Relaxed structures from a DFT study of these cases:
- bulk polar (Pca21) ZrO2; stress-free
- bulk cubic perovskite LaNiO3; stress-free
- a shorted capacitor of polar (Pca21) ZrO2 (001) between NiO2-ended LaNiO3(001) electrodes; 8 cation planes thick, cubic perovskite LaNiO3 strained to fit the film, abrupt single-domain model

They can include metastable forms, forms that only their symmetry keeps from distorting, and reference structures, such as a clean host or a free molecule. Many lattices were held, and may come from another functional. Learned potentials proposed many of the starting structures, and made any amorphous part.

A periodic stack of film and electrode (6 La, 8 Ni, 54 O and 16 Zr atoms), relaxed in r2SCAN+rVV10 with its third lattice vector free:
84
Lattice="0 5.0591 0 -5.2694 0 0 1.6564 -0.001 34.3883" pbc="T T T"
O -1.704 1.118 0.787
O -4.339 1.416 0.787
O -1.163 3.671 1.168
O -3.798 3.922 1.168
Zr -5.116 2.58 2.458
Zr -2.482 5.014 2.458
O -0.731 0.949 3.263
O -3.366 1.586 3.263
O -1.46 3.628 3.711
O -4.095 3.967 3.711
Zr -2.803 2.619 5.025
Zr -0.168 4.977 5.025
O -1.933 0.928 5.763
O -4.568 1.609 5.763
O -1.221 3.608 6.281
O -3.856 3.988 6.281
Zr 0.155 2.615 7.567
Zr -2.479 4.982 7.566
O -0.708 0.916 8.285
O -3.343 1.622 8.285
O -1.424 3.607 8.834
O -4.059 3.991 8.834
Zr -2.809 2.62 10.108
Zr -0.174 4.978 10.108
O -1.958 0.904 10.806
O -4.593 1.635 10.806
O -1.237 3.602 11.384
O -3.872 3.996 11.384
Zr 0.159 2.621 12.646
Zr -2.476 4.978 12.646
O -0.676 0.877 13.304
O -3.31 1.663 13.303
O -1.407 3.587 13.935
O -4.042 4.012 13.935
Zr -2.837 2.616 15.171
Zr -0.203 4.983 15.172
O -2.066 0.784 15.703
O 0.569 1.756 15.702
O -1.307 3.547 16.485
O -3.942 4.05 16.486
Zr 0.167 2.623 17.644
Zr -2.466 4.974 17.645
O -0.448 0.607 17.77
O -3.085 1.93 17.772
O -1.319 3.534 19.127
O -3.954 4.065 19.131
Ni -0.272 0.067 19.541
Ni -2.909 2.47 19.543
O -1.938 0.902 19.793
O 0.691 1.64 19.793
O -2.907 2.687 21.448
O -0.272 4.902 21.445
La -3.069 0.012 21.672
La -0.434 2.516 21.686
O -4.099 1.052 23.635
O 0.714 3.549 23.582
O -1.919 4.044 23.574
O -1.462 1.485 23.661
Ni -2.996 2.557 23.68
Ni -0.361 5.038 23.681
La -2.935 0.036 25.662
La -0.303 2.503 25.67
O -3.014 2.625 25.675
O -0.371 4.971 25.675
O -1.53 1.468 27.45
O 1.106 1.065 27.45
Ni -0.409 0.012 27.648
Ni -3.046 2.522 27.648
O 0.691 3.581 27.796
O -1.945 4.013 27.777
O -0.41 0.257 29.745
O -3.044 2.273 29.744
La -0.548 2.574 29.671
La -3.182 5.015 29.667
O 0.814 3.647 31.221
O -1.822 3.944 31.222
Ni -2.993 2.576 31.748
Ni -0.358 5.013 31.747
O 1.267 0.927 32.206
O -1.366 1.607 32.204
O -2.976 3.24 33.384
O -0.342 4.35 33.383
Zr -1.128 2.608 34.293
Zr 1.506 4.983 34.291
